Relaxed structures from a DFT study of As substituting for Si at the (211) twin boundary in C11b WSi2

They can include metastable forms and reference structures, such as a clean host or a free molecule. Learned potentials proposed many of the starting structures, and made any amorphous part.

A periodic cell (AsSi107W54), relaxed in r2SCAN with the first 27 atoms held:
162
Lattice="9.3358 3.9674 0 -2.8725 7.9348 0 0 0 25.8618" pbc="T T T"
W 0.801 2.884 0
Si 3.208 4.11 0
Si 0.976 5.38 0
Si 8.158 5.38 0
W 2.955 6.852 0
Si -1.82 8.077 0
Si 5.362 8.077 0
Si 3.13 9.347 0
W 5.109 10.819 0
Si 2.856 1.69 1.214
Si 5.011 5.657 1.214
Si 7.165 9.625 1.214
W 5.042 3.079 1.57
W 0.015 7.047 1.57
W 7.197 7.046 1.57
Si 0.013 4.447 1.991
Si 7.195 4.447 1.991
Si 2.168 8.414 1.991
Si 0.013 4.447 23.871
Si 7.195 4.447 23.871
Si 2.168 8.414 23.871
W 5.042 3.079 24.292
W 0.015 7.047 24.292
W 7.197 7.046 24.292
Si 2.856 1.69 24.648
Si 5.011 5.657 24.648
Si 7.165 9.625 24.648
Si 0.035 1.905 2.444
Si 2.19 5.872 2.444
Si 4.345 9.84 2.443
W 2.144 3.313 2.957
W 4.298 7.281 2.956
W 6.453 11.248 2.957
Si 4.286 4.71 3.421
Si -0.741 8.677 3.422
Si 6.44 8.677 3.422
Si 4.316 2.175 3.86
Si -0.711 6.142 3.86
Si 6.47 6.142 3.861
W -0.718 3.57 4.342
W 6.463 3.57 4.34
W 1.436 7.537 4.34
Si 1.431 4.985 4.838
Si 8.613 4.985 4.838
Si 3.587 8.953 4.835
Si 1.445 2.441 5.264
Si 3.599 6.409 5.265
Si 5.753 10.376 5.265
W 3.595 3.837 5.767
W -1.432 7.805 5.767
W 5.749 7.805 5.766
Si -1.439 5.236 6.23
Si 5.742 5.237 6.231
Si 0.717 9.205 6.229
Si 5.75 2.7 6.693
Si 0.723 6.668 6.692
Si 7.904 6.668 6.695
W 0.717 4.098 7.162
W 7.896 4.099 7.161
W 2.872 8.068 7.156
Si 0.713 1.529 7.659
Si 2.868 5.492 7.659
Si 5.02 9.461 7.66
Si 2.88 2.949 8.088
Si -2.151 6.918 8.086
Si 5.033 6.918 8.088
W 5.028 4.366 8.587
W 0.006 8.334 8.585
W 7.182 8.332 8.586
Si -0.009 5.761 9.056
Si 7.175 5.761 9.064
Si 2.151 9.733 9.068
Si 0.024 3.228 9.509
Si 7.208 3.224 9.506
Si 2.19 7.202 9.479
W 0.011 0.659 9.963
W 2.164 4.636 9.967
W 4.321 8.588 9.97
Si 2.129 2.071 10.481
Si 4.286 6.026 10.485
Si 6.425 9.993 10.482
Si 4.303 3.485 10.944
Si 6.448 7.445 10.936
Si -0.781 7.472 10.911
W -0.753 4.847 11.354
W 6.459 4.846 11.357
W 1.42 8.832 11.357
Si -0.708 2.274 11.718
Si 3.607 10.205 11.72
As 1.415 6.243 11.796
W 1.351 1.073 12.936
Si 3.333 2.551 12.93
Si 8.284 3.813 12.936
W 3.554 5.034 12.94
Si -1.693 6.52 12.935
Si 5.506 6.512 12.93
W 5.67 9.011 12.933
Si 1.079 3.751 13.017
Si 3.312 7.821 13.013
Si 3.601 10.216 14.145
Si -0.722 2.263 14.151
Si 1.425 6.254 14.159
W -0.755 4.842 14.517
W 6.452 4.846 14.509
W 1.414 8.823 14.514
Si 4.296 3.482 14.924
Si -0.736 7.447 14.93
Si 6.448 7.443 14.933
Si 2.12 2.056 15.385
Si 4.27 6.022 15.371
Si 6.423 9.991 15.384
W 0.01 0.648 15.896
W 2.157 4.616 15.887
W 4.315 8.58 15.883
Si 0.017 3.218 16.362
Si 7.203 3.219 16.36
Si 2.176 7.187 16.366
Si -0.011 5.755 16.8
Si 7.173 5.754 16.8
Si 2.145 9.725 16.798
W 5.026 4.361 17.276
W -0.002 8.328 17.281
W 7.175 8.327 17.282
Si 2.874 2.949 17.771
Si -2.152 6.913 17.776
Si 5.029 6.913 17.773
Si 0.709 1.522 18.204
Si 2.863 5.487 18.202
Si 5.017 9.455 18.204
W 0.713 4.094 18.702
W 7.893 4.093 18.702
W 2.868 8.061 18.701
Si 5.746 2.696 19.168
Si 0.719 6.663 19.169
Si 7.9 6.663 19.17
Si -1.442 5.232 19.632
Si 5.739 5.232 19.631
Si 0.712 9.2 19.631
W 3.592 3.834 20.096
W -1.436 7.801 20.097
W 5.745 7.801 20.097
Si 1.442 2.438 20.597
Si 3.596 6.405 20.596
Si 5.75 10.373 20.597
Si 1.429 4.982 21.024
Si 8.611 4.981 21.024
Si 3.584 8.949 21.025
W -0.719 3.567 21.522
W 6.462 3.567 21.522
W 1.435 7.534 21.522
Si 4.314 2.172 22.002
Si -0.713 6.14 22.002
Si 6.468 6.139 22.002
Si 4.284 4.708 22.439
Si -0.742 8.675 22.439
Si 6.439 8.675 22.439
W 2.143 3.312 22.905
W 4.297 7.279 22.906
W 6.451 11.246 22.905
Si 0.035 1.904 23.418
Si 2.189 5.871 23.418
Si 4.343 9.839 23.418

A periodic cell (AsSi107W54), relaxed in r2SCAN with the first 27 atoms held:
162
Lattice="9.3358 3.9674 0 -2.8725 7.9348 0 0 0 25.8618" pbc="T T T"
W 0.801 2.884 0
Si 3.208 4.11 0
Si 0.976 5.38 0
Si 8.158 5.38 0
W 2.955 6.852 0
Si -1.82 8.077 0
Si 5.362 8.077 0
Si 3.13 9.347 0
W 5.109 10.819 0
Si 2.856 1.69 1.214
Si 5.011 5.657 1.214
Si 7.165 9.625 1.214
W 5.042 3.079 1.57
W 0.015 7.047 1.57
W 7.197 7.046 1.57
Si 0.013 4.447 1.991
Si 7.195 4.447 1.991
Si 2.168 8.414 1.991
Si 0.013 4.447 23.871
Si 7.195 4.447 23.871
Si 2.168 8.414 23.871
W 5.042 3.079 24.292
W 0.015 7.047 24.292
W 7.197 7.046 24.292
Si 2.856 1.69 24.648
Si 5.011 5.657 24.648
Si 7.165 9.625 24.648
Si 0.036 1.905 2.444
Si 2.19 5.872 2.445
Si 4.344 9.839 2.444
W 2.144 3.313 2.956
W 4.298 7.28 2.956
W 6.452 11.248 2.955
Si 4.285 4.709 3.423
Si -0.741 8.677 3.422
Si 6.44 8.676 3.422
Si 4.315 2.174 3.861
Si -0.711 6.141 3.86
Si 6.47 6.141 3.861
W -0.718 3.568 4.339
W 6.463 3.568 4.339
W 1.436 7.536 4.34
Si 1.431 4.983 4.839
Si 8.613 4.983 4.836
Si 3.585 8.95 4.839
Si 1.445 2.44 5.266
Si 3.598 6.407 5.267
Si 5.753 10.374 5.264
W 3.594 3.836 5.766
W -1.433 7.803 5.763
W 5.749 7.803 5.763
Si -1.439 5.234 6.23
Si 5.742 5.235 6.231
Si 0.714 9.203 6.233
Si 5.749 2.697 6.693
Si 0.722 6.665 6.694
Si 7.903 6.665 6.692
W 0.716 4.097 7.16
W 7.898 4.096 7.156
W 2.868 8.062 7.161
Si 0.713 1.526 7.656
Si 2.865 5.493 7.665
Si 5.021 9.458 7.658
Si 2.879 2.952 8.092
Si -2.147 6.914 8.085
Si 5.033 6.916 8.087
W 5.031 4.366 8.582
W 0 8.332 8.579
W 7.183 8.329 8.582
Si -0.006 5.759 9.065
Si 7.181 5.757 9.059
Si 2.148 9.729 9.062
Si 0.023 3.223 9.503
Si 7.209 3.218 9.497
Si 2.176 7.189 9.518
W 0.017 0.651 9.962
W 2.163 4.623 9.978
W 4.323 8.593 9.962
Si 2.12 2.062 10.473
Si 4.284 6.019 10.482
Si 6.428 9.993 10.479
Si 4.302 3.482 10.938
Si 6.444 7.445 10.928
Si -0.737 7.451 10.932
W 6.469 4.84 11.345
W 1.396 8.825 11.341
W -0.748 4.843 11.355
Si -0.694 2.268 11.709
Si 1.382 6.228 11.734
Si 3.603 10.231 11.722
W 1.343 1.077 12.931
Si 3.324 2.558 12.931
Si 1.099 3.818 12.931
Si 8.288 3.809 12.931
W 3.538 5.03 12.931
Si -1.697 6.518 12.931
Si 5.56 6.481 12.931
As 3.243 7.76 12.932
W 5.68 8.992 12.931
Si 1.381 6.228 14.128
Si 3.602 10.232 14.14
Si -0.695 2.268 14.152
W -0.749 4.843 14.507
W 6.468 4.84 14.517
W 1.395 8.825 14.521
Si 4.301 3.482 14.924
Si 6.443 7.446 14.934
Si -0.738 7.451 14.93
Si 2.119 2.063 15.389
Si 4.283 6.019 15.38
Si 6.427 9.993 15.383
W 0.016 0.651 15.9
W 2.162 4.623 15.884
W 4.321 8.594 15.9
Si 2.175 7.189 16.345
Si 0.022 3.223 16.359
Si 7.208 3.218 16.365
Si -0.007 5.759 16.797
Si 7.18 5.757 16.803
Si 2.147 9.73 16.799
W 5.029 4.366 17.28
W -0.001 8.332 17.282
W 7.182 8.329 17.279
Si 2.878 2.952 17.77
Si -2.148 6.914 17.777
Si 5.032 6.916 17.775
Si 0.712 1.526 18.206
Si 2.864 5.493 18.197
Si 5.02 9.458 18.204
W 0.715 4.097 18.702
W 7.897 4.096 18.706
W 2.868 8.063 18.701
Si 5.749 2.697 19.169
Si 0.722 6.665 19.168
Si 7.903 6.666 19.169
Si -1.439 5.234 19.631
Si 5.742 5.235 19.631
Si 0.714 9.203 19.629
W 3.594 3.836 20.096
W -1.434 7.803 20.099
W 5.748 7.803 20.099
Si 1.444 2.44 20.596
Si 3.598 6.407 20.595
Si 5.753 10.374 20.598
Si 1.431 4.984 21.023
Si 8.613 4.984 21.025
Si 3.585 8.95 21.023
W -0.718 3.568 21.523
W 6.463 3.568 21.523
W 1.436 7.536 21.522
Si 4.315 2.173 22.001
Si -0.711 6.141 22.002
Si 6.47 6.141 22.002
Si 4.285 4.709 22.438
Si -0.741 8.676 22.439
Si 6.44 8.676 22.439
W 2.144 3.313 22.905
W 4.298 7.28 22.906
W 6.452 11.247 22.906
Si 0.036 1.905 23.418
Si 2.19 5.872 23.417
Si 4.344 9.839 23.418

A periodic cell (AsSi107W54), relaxed in r2SCAN with the first 27 atoms held:
162
Lattice="9.3358 3.9674 0 -2.8725 7.9348 0 0 0 25.8618" pbc="T T T"
W 0.801 2.884 0
Si 3.208 4.11 0
Si 0.976 5.38 0
Si 8.158 5.38 0
W 2.955 6.852 0
Si -1.82 8.077 0
Si 5.362 8.077 0
Si 3.13 9.347 0
W 5.109 10.819 0
Si 2.856 1.69 1.214
Si 5.011 5.657 1.214
Si 7.165 9.625 1.214
W 5.042 3.079 1.57
W 0.015 7.047 1.57
W 7.197 7.046 1.57
Si 0.013 4.447 1.991
Si 7.195 4.447 1.991
Si 2.168 8.414 1.991
Si 0.013 4.447 23.871
Si 7.195 4.447 23.871
Si 2.168 8.414 23.871
W 5.042 3.079 24.292
W 0.015 7.047 24.292
W 7.197 7.046 24.292
Si 2.856 1.69 24.648
Si 5.011 5.657 24.648
Si 7.165 9.625 24.648
Si 0.035 1.905 2.443
Si 2.189 5.872 2.442
Si 4.344 9.84 2.443
W 2.143 3.312 2.958
W 4.297 7.28 2.958
W 6.452 11.247 2.96
Si 4.286 4.71 3.418
Si -0.742 8.675 3.421
Si 6.439 8.676 3.422
Si 4.315 2.174 3.858
Si -0.712 6.14 3.859
Si 6.469 6.141 3.86
W -0.718 3.568 4.345
W 6.462 3.569 4.343
W 1.435 7.535 4.343
Si 1.431 4.983 4.836
Si 8.611 4.982 4.838
Si 3.585 8.95 4.837
Si 1.443 2.439 5.262
Si 3.599 6.408 5.264
Si 5.752 10.375 5.266
W 3.596 3.838 5.762
W -1.431 7.803 5.77
W 5.747 7.804 5.769
Si -1.441 5.235 6.231
Si 5.741 5.236 6.232
Si 0.717 9.197 6.227
Si 5.75 2.698 6.692
Si 0.724 6.662 6.689
Si 7.901 6.666 6.692
W 0.717 4.095 7.167
W 7.895 4.096 7.167
W 2.868 8.064 7.162
Si 0.707 1.522 7.653
Si 2.867 5.496 7.662
Si 5.016 9.46 7.661
Si 2.895 2.958 8.046
Si -2.15 6.917 8.091
Si 5.033 6.918 8.091
W 5.029 4.362 8.591
W 0.002 8.335 8.592
W 7.179 8.335 8.586
Si 0.002 5.759 9.065
Si 7.173 5.755 9.068
Si 2.161 9.726 9.065
Si -0.036 3.24 9.488
Si 7.204 3.219 9.512
Si 2.183 7.189 9.512
W 0.015 0.652 9.969
W 2.172 4.63 9.967
W 4.322 8.587 9.974
As 2.117 2.067 10.494
Si 4.278 6.031 10.486
Si 6.429 9.993 10.49
Si 6.452 7.452 10.944
Si 4.349 3.5 10.964
Si -0.719 7.395 10.954
W -0.729 4.846 11.366
W 6.457 4.854 11.362
W 1.424 8.818 11.357
Si -0.716 2.271 11.744
Si 1.464 6.231 11.734
Si 3.615 10.205 11.734
W 1.362 1.084 12.929
W 3.519 5.043 12.929
Si -1.699 6.519 12.944
Si 5.491 6.521 12.937
W 5.667 9.013 12.934
Si 3.358 2.555 12.964
Si 1.099 3.826 12.992
Si 8.278 3.82 12.96
Si 3.26 7.785 12.951
Si -0.719 2.281 14.144
Si 1.437 6.247 14.14
Si 3.595 10.211 14.144
W -0.746 4.854 14.515
W 6.438 4.853 14.513
W 1.419 8.816 14.512
Si 4.299 3.486 14.943
Si -0.734 7.452 14.932
Si 6.445 7.452 14.933
Si 2.112 2.059 15.382
Si 4.269 6.028 15.384
Si 6.42 9.995 15.386
W 0.005 0.653 15.888
W 2.159 4.618 15.884
W 4.314 8.587 15.891
Si 0.016 3.222 16.361
Si 7.199 3.223 16.361
Si 2.173 7.188 16.36
Si -0.011 5.759 16.8
Si 7.17 5.759 16.8
Si 2.145 9.725 16.802
W 5.022 4.365 17.281
W -0.004 8.332 17.278
W 7.176 8.332 17.28
Si 2.873 2.95 17.774
Si -2.154 6.918 17.774
Si 5.028 6.917 17.776
Si 0.707 1.524 18.203
Si 2.861 5.491 18.203
Si 5.016 9.459 18.204
W 0.712 4.097 18.701
W 7.893 4.097 18.702
W 2.866 8.064 18.701
Si 5.745 2.698 19.17
Si 0.718 6.666 19.169
Si 7.899 6.666 19.17
Si -1.443 5.235 19.632
Si 5.739 5.235 19.633
Si 0.711 9.202 19.632
W 3.591 3.836 20.097
W -1.436 7.804 20.096
W 5.745 7.804 20.097
Si 1.441 2.44 20.597
Si 3.595 6.407 20.597
Si 5.75 10.375 20.597
Si 1.428 4.983 21.024
Si 8.61 4.983 21.024
Si 3.583 8.95 21.025
W -0.72 3.569 21.522
W 6.461 3.569 21.522
W 1.434 7.536 21.522
Si 4.313 2.173 22.002
Si -0.714 6.141 22.002
Si 6.468 6.141 22.003
Si 4.284 4.709 22.44
Si -0.743 8.676 22.439
Si 6.438 8.676 22.44
W 2.142 3.312 22.905
W 4.296 7.28 22.905
W 6.451 11.247 22.905
Si 0.034 1.904 23.417
Si 2.188 5.872 23.418
Si 4.343 9.84 23.418

A periodic cell (AsSi107W54), relaxed in r2SCAN with the first 27 atoms held:
162
Lattice="9.3358 3.9674 0 -2.8725 7.9348 0 0 0 25.8618" pbc="T T T"
W 0.801 2.884 0
Si 3.208 4.11 0
Si 0.976 5.38 0
Si 8.158 5.38 0
W 2.955 6.852 0
Si -1.82 8.077 0
Si 5.362 8.077 0
Si 3.13 9.347 0
W 5.109 10.819 0
Si 2.856 1.69 1.214
Si 5.011 5.657 1.214
Si 7.165 9.625 1.214
W 5.042 3.079 1.57
W 0.015 7.047 1.57
W 7.197 7.046 1.57
Si 0.013 4.447 1.991
Si 7.195 4.447 1.991
Si 2.168 8.414 1.991
Si 0.013 4.447 23.871
Si 7.195 4.447 23.871
Si 2.168 8.414 23.871
W 5.042 3.079 24.292
W 0.015 7.047 24.292
W 7.197 7.046 24.292
Si 2.856 1.69 24.648
Si 5.011 5.657 24.648
Si 7.165 9.625 24.648
Si 0.035 1.905 2.443
Si 2.189 5.872 2.442
Si 4.344 9.839 2.441
W 2.142 3.312 2.956
W 4.297 7.28 2.955
W 6.452 11.248 2.956
Si 4.284 4.709 3.419
Si -0.743 8.676 3.421
Si 6.439 8.677 3.42
Si 4.314 2.173 3.858
Si -0.713 6.141 3.859
Si 6.469 6.142 3.857
W -0.719 3.569 4.34
W 6.462 3.569 4.338
W 1.435 7.536 4.339
Si 1.429 4.983 4.835
Si 8.611 4.984 4.836
Si 3.585 8.95 4.833
Si 1.442 2.44 5.263
Si 3.597 6.407 5.261
Si 5.751 10.376 5.263
W 3.592 3.836 5.761
W -1.434 7.804 5.765
W 5.747 7.805 5.762
Si -1.442 5.236 6.23
Si 5.742 5.236 6.222
Si 0.714 9.201 6.225
Si 5.749 2.698 6.686
Si 0.72 6.664 6.688
Si 7.901 6.667 6.691
W 0.713 4.097 7.16
W 7.895 4.097 7.158
W 2.868 8.062 7.157
Si 0.706 1.525 7.657
Si 2.865 5.491 7.654
Si 5.019 9.46 7.655
Si 2.876 2.95 8.076
Si -2.153 6.919 8.087
Si 5.032 6.918 8.082
W 5.029 4.367 8.568
W 0.003 8.33 8.581
W 7.179 8.333 8.581
Si 2.155 9.721 9.047
Si -0.01 5.76 9.062
Si 7.172 5.761 9.062
Si 0.012 3.228 9.508
Si 7.202 3.223 9.501
Si 2.179 7.179 9.494
W 0.003 0.656 9.971
W 2.168 4.616 9.97
W 4.316 8.585 9.964
Si 2.107 2.053 10.439
Si 4.274 6.032 10.479
Si 6.421 9.998 10.476
Si 4.311 3.495 10.867
Si -0.734 7.455 10.934
Si 6.447 7.451 10.935
W -0.756 4.866 11.35
W 1.427 8.812 11.341
W 6.435 4.849 11.351
Si -0.717 2.283 11.731
Si 1.441 6.239 11.725
Si 3.609 10.206 11.722
W 1.368 1.094 12.931
As 3.387 2.534 12.931
Si 8.27 3.822 12.931
Si 1.042 3.852 12.931
W 3.51 5.056 12.931
Si -1.706 6.536 12.931
Si 5.489 6.517 12.931
Si 3.266 7.78 12.931
W 5.667 9.01 12.931
Si -0.717 2.282 14.131
Si 1.442 6.239 14.137
Si 3.609 10.206 14.14
W 6.434 4.849 14.511
W -0.756 4.867 14.512
W 1.427 8.812 14.521
Si -0.734 7.455 14.928
Si 6.446 7.451 14.927
Si 4.311 3.495 14.995
Si 2.107 2.053 15.424
Si 4.273 6.032 15.383
Si 6.421 9.998 15.386
W 0.002 0.656 15.891
W 2.167 4.616 15.892
W 4.316 8.585 15.898
Si 0.011 3.228 16.355
Si 7.201 3.223 16.361
Si 2.179 7.179 16.369
Si -0.01 5.76 16.8
Si 7.171 5.761 16.8
Si 2.155 9.721 16.814
W 5.028 4.367 17.294
W 0.003 8.33 17.281
W 7.178 8.333 17.28
Si 2.876 2.95 17.786
Si -2.153 6.919 17.775
Si 5.031 6.918 17.779
Si 0.706 1.525 18.205
Si 2.864 5.49 18.208
Si 5.019 9.46 18.207
W 0.713 4.097 18.702
W 7.895 4.098 18.704
W 2.868 8.062 18.706
Si 5.748 2.698 19.176
Si 0.72 6.664 19.174
Si 7.9 6.667 19.171
Si -1.442 5.235 19.632
Si 5.742 5.236 19.64
Si 0.713 9.201 19.637
W 3.592 3.836 20.101
W -1.434 7.804 20.097
W 5.746 7.804 20.1
Si 1.442 2.44 20.599
Si 3.597 6.407 20.601
Si 5.751 10.376 20.599
Si 1.429 4.983 21.027
Si 8.611 4.984 21.026
Si 3.585 8.95 21.029
W -0.719 3.569 21.523
W 6.463 3.569 21.525
W 1.435 7.536 21.523
Si 4.314 2.173 22.005
Si -0.713 6.141 22.003
Si 6.469 6.141 22.005
Si 4.285 4.709 22.442
Si -0.743 8.676 22.441
Si 6.439 8.677 22.441
W 2.143 3.313 22.907
W 4.297 7.28 22.907
W 6.452 11.248 22.906
Si 0.035 1.905 23.419
Si 2.189 5.872 23.42
Si 4.344 9.84 23.421

A periodic cell (AsSi107W54), relaxed in r2SCAN with the first 27 atoms held:
162
Lattice="9.3358 3.9674 0 -2.8725 7.9348 0 0 0 25.8618" pbc="T T T"
W 0.801 2.884 0
Si 3.208 4.11 0
Si 0.976 5.38 0
Si 8.158 5.38 0
W 2.955 6.852 0
Si -1.82 8.077 0
Si 5.362 8.077 0
Si 3.13 9.347 0
W 5.109 10.819 0
Si 2.856 1.69 1.214
Si 5.011 5.657 1.214
Si 7.165 9.625 1.214
W 5.042 3.079 1.57
W 0.015 7.047 1.57
W 7.197 7.046 1.57
Si 0.013 4.447 1.991
Si 7.195 4.447 1.991
Si 2.168 8.414 1.991
Si 0.013 4.447 23.871
Si 7.195 4.447 23.871
Si 2.168 8.414 23.871
W 5.042 3.079 24.292
W 0.015 7.047 24.292
W 7.197 7.046 24.292
Si 2.856 1.69 24.648
Si 5.011 5.657 24.648
Si 7.165 9.625 24.648
Si 0.035 1.905 2.443
Si 2.19 5.872 2.441
Si 4.345 9.84 2.441
W 2.143 3.312 2.96
W 4.298 7.28 2.959
W 6.452 11.248 2.96
Si 4.285 4.708 3.42
Si -0.742 8.676 3.422
Si 6.44 8.676 3.421
Si 4.316 2.172 3.855
Si -0.712 6.142 3.859
Si 6.47 6.142 3.859
W -0.719 3.57 4.345
W 6.462 3.569 4.342
W 1.437 7.536 4.343
Si 1.43 4.982 4.835
Si 8.611 4.983 4.838
Si 3.587 8.953 4.834
Si 1.443 2.44 5.265
Si 3.6 6.41 5.26
Si 5.752 10.376 5.265
W 3.596 3.833 5.766
W -1.434 7.806 5.771
W 5.747 7.805 5.767
Si -1.442 5.235 6.231
Si 5.745 5.235 6.23
Si 0.715 9.201 6.231
Si 5.752 2.699 6.69
Si 0.718 6.666 6.686
Si 7.903 6.666 6.697
W 0.717 4.1 7.168
W 7.897 4.097 7.165
W 2.87 8.066 7.164
Si 2.883 5.463 7.622
Si 0.708 1.528 7.66
Si 5.022 9.46 7.664
Si 2.872 2.95 8.096
Si -2.152 6.921 8.091
Si 5.043 6.919 8.085
W 5.029 4.372 8.592
W 0.008 8.332 8.592
W 7.18 8.329 8.59
Si -0.05 5.738 9.056
Si 7.183 5.759 9.072
Si 2.152 9.783 9.064
Si 0.031 3.221 9.516
Si 7.218 3.226 9.518
As 2.179 7.19 9.53
W 0.021 0.656 9.968
W 2.171 4.615 9.976
W 4.325 8.588 9.97
Si 2.121 2.068 10.496
Si 4.329 6.007 10.516
Si 6.434 9.998 10.496
Si -0.737 7.454 10.949
Si 6.46 7.451 10.947
Si 4.298 3.485 10.954
W 6.466 4.847 11.366
W -0.733 4.85 11.359
W 1.415 8.825 11.368
Si -0.698 2.272 11.73
Si 3.612 10.206 11.735
Si 1.419 6.216 11.798
W 1.356 1.08 12.935
Si 3.328 2.561 12.945
W 3.516 5.052 12.931
Si -1.694 6.519 12.937
Si 5.495 6.519 12.939
W 5.669 9.013 12.932
Si 1.097 3.812 12.959
Si 8.288 3.818 12.965
Si 3.255 7.79 12.966
Si -0.716 2.278 14.146
Si 3.594 10.214 14.142
Si 1.435 6.254 14.162
W -0.745 4.853 14.511
W 6.442 4.854 14.511
W 1.41 8.826 14.511
Si 4.294 3.487 14.932
Si -0.737 7.454 14.932
Si 6.446 7.453 14.933
Si 2.114 2.063 15.387
Si 4.268 6.03 15.382
Si 6.421 9.996 15.383
W 0.005 0.653 15.889
W 2.159 4.622 15.89
W 4.313 8.589 15.889
Si 0.017 3.224 16.36
Si 7.198 3.224 16.36
Si 2.172 7.195 16.364
Si -0.012 5.76 16.801
Si 7.17 5.76 16.8
Si 2.143 9.729 16.8
W 5.022 4.366 17.279
W -0.005 8.334 17.28
W 7.176 8.333 17.279
Si 2.873 2.951 17.776
Si -2.154 6.918 17.775
Si 5.027 6.919 17.775
Si 0.706 1.526 18.204
Si 2.861 5.493 18.203
Si 5.015 9.46 18.203
W 0.711 4.098 18.702
W 7.892 4.098 18.702
W 2.866 8.066 18.703
Si 5.745 2.7 19.169
Si 0.718 6.667 19.17
Si 7.899 6.667 19.169
Si -1.443 5.236 19.632
Si 5.738 5.236 19.632
Si 0.711 9.204 19.632
W 3.59 3.837 20.097
W -1.437 7.804 20.097
W 5.745 7.804 20.097
Si 1.44 2.441 20.597
Si 3.595 6.409 20.597
Si 5.749 10.376 20.597
Si 1.428 4.984 21.025
Si 8.609 4.984 21.025
Si 3.583 8.952 21.025
W -0.721 3.569 21.522
W 6.461 3.569 21.522
W 1.434 7.537 21.522
Si 4.313 2.174 22.002
Si -0.714 6.141 22.002
Si 6.468 6.141 22.002
Si 4.284 4.709 22.44
Si -0.743 8.677 22.44
Si 6.438 8.677 22.44
W 2.142 3.313 22.905
W 4.296 7.28 22.906
W 6.451 11.248 22.905
Si 0.034 1.905 23.417
Si 2.188 5.872 23.417
Si 4.343 9.84 23.418

A periodic cell (AsSi107W54), relaxed in r2SCAN with the first 27 atoms held:
162
Lattice="9.3358 3.9674 0 -2.8725 7.9348 0 0 0 25.8618" pbc="T T T"
W 0.801 2.884 0
Si 3.208 4.11 0
Si 0.976 5.38 0
Si 8.158 5.38 0
W 2.955 6.852 0
Si -1.82 8.077 0
Si 5.362 8.077 0
Si 3.13 9.347 0
W 5.109 10.819 0
Si 2.856 1.69 1.214
Si 5.011 5.657 1.214
Si 7.165 9.625 1.214
W 5.042 3.079 1.57
W 0.015 7.047 1.57
W 7.197 7.046 1.57
Si 0.013 4.447 1.991
Si 7.195 4.447 1.991
Si 2.168 8.414 1.991
Si 0.013 4.447 23.871
Si 7.195 4.447 23.871
Si 2.168 8.414 23.871
W 5.042 3.079 24.292
W 0.015 7.047 24.292
W 7.197 7.046 24.292
Si 2.856 1.69 24.648
Si 5.011 5.657 24.648
Si 7.165 9.625 24.648
Si 0.035 1.905 2.443
Si 2.19 5.873 2.442
Si 4.345 9.841 2.442
W 2.144 3.313 2.957
W 4.299 7.281 2.958
W 6.453 11.248 2.958
Si 4.286 4.71 3.421
Si -0.741 8.677 3.42
Si 6.44 8.677 3.422
Si 4.316 2.175 3.858
Si -0.711 6.142 3.859
Si 6.471 6.142 3.86
W -0.718 3.569 4.342
W 6.464 3.571 4.342
W 1.436 7.538 4.34
Si 1.432 4.984 4.836
Si 8.613 4.984 4.838
Si 3.587 8.952 4.836
Si 1.446 2.44 5.26
Si 3.599 6.41 5.264
Si 5.753 10.377 5.265
W 3.595 3.839 5.764
W -1.431 7.805 5.767
W 5.75 7.807 5.769
Si -1.439 5.236 6.229
Si 5.743 5.237 6.23
Si 0.717 9.207 6.228
Si 5.751 2.701 6.692
Si 0.726 6.67 6.686
Si 7.904 6.667 6.693
W 0.716 4.096 7.16
W 7.898 4.101 7.167
W 2.87 8.067 7.16
Si 0.713 1.527 7.661
Si 2.871 5.496 7.657
Si 5.02 9.461 7.66
Si 2.883 2.954 8.082
Si -2.151 6.92 8.083
Si 5.032 6.92 8.09
W 5.031 4.368 8.586
W 0.007 8.339 8.581
W 7.187 8.336 8.592
Si 0.012 5.736 9.026
Si 7.173 5.763 9.064
Si 2.154 9.732 9.063
Si 0.017 3.227 9.513
Si 7.203 3.228 9.507
Si 2.181 7.194 9.504
W 0.025 0.654 9.977
W 2.165 4.631 9.966
W 4.315 8.587 9.968
Si 2.132 2.119 10.461
Si 4.279 6.03 10.485
Si 6.384 9.972 10.481
Si 4.309 3.488 10.944
Si 6.456 7.448 10.944
As -0.732 7.452 10.981
W -0.736 4.849 11.369
W 6.455 4.855 11.353
W 1.426 8.827 11.351
Si -0.702 2.28 11.731
Si 3.605 10.211 11.728
Si 1.523 6.225 11.759
Si 3.329 2.549 12.932
Si 8.264 3.825 12.939
W 3.531 5.035 12.935
Si 5.491 6.515 12.932
W 5.651 9.006 12.927
W 1.342 1.079 12.954
Si 1.094 3.817 12.968
Si -1.739 6.501 13.009
Si 3.257 7.789 12.956
Si 1.42 6.242 14.133
Si 3.587 10.208 14.143
Si -0.721 2.271 14.151
W -0.748 4.84 14.523
W 6.44 4.848 14.508
W 1.409 8.816 14.51
Si 4.29 3.477 14.93
Si -0.73 7.45 14.948
Si 6.439 7.443 14.935
Si 2.113 2.059 15.384
Si 4.262 6.022 15.377
Si 6.417 9.987 15.398
W 0.004 0.647 15.894
W 2.155 4.617 15.887
W 4.311 8.583 15.888
Si 0.016 3.216 16.365
Si 7.195 3.219 16.358
Si 2.169 7.184 16.355
Si -0.012 5.754 16.804
Si 7.169 5.754 16.8
Si 2.141 9.722 16.799
W 5.02 4.361 17.276
W -0.006 8.328 17.282
W 7.173 8.326 17.282
Si 2.871 2.948 17.774
Si -2.155 6.913 17.779
Si 5.025 6.913 17.774
Si 0.706 1.521 18.205
Si 2.859 5.488 18.202
Si 5.013 9.455 18.204
W 0.71 4.093 18.703
W 7.89 4.093 18.702
W 2.864 8.06 18.701
Si 5.743 2.695 19.169
Si 0.717 6.662 19.171
Si 7.897 6.662 19.171
Si -1.444 5.231 19.633
Si 5.737 5.232 19.631
Si 0.711 9.2 19.633
W 3.589 3.834 20.096
W -1.437 7.801 20.098
W 5.744 7.8 20.097
Si 1.44 2.438 20.598
Si 3.594 6.405 20.597
Si 5.748 10.372 20.598
Si 1.428 4.981 21.025
Si 8.609 4.981 21.025
Si 3.582 8.948 21.024
W -0.721 3.567 21.522
W 6.46 3.567 21.522
W 1.433 7.534 21.522
Si 4.313 2.172 22.003
Si -0.714 6.139 22.003
Si 6.467 6.139 22.002
Si 4.283 4.708 22.44
Si -0.744 8.675 22.44
Si 6.437 8.675 22.44
W 2.141 3.311 22.905
W 4.296 7.279 22.905
W 6.45 11.246 22.905
Si 0.034 1.904 23.418
Si 2.188 5.871 23.418
Si 4.343 9.839 23.418
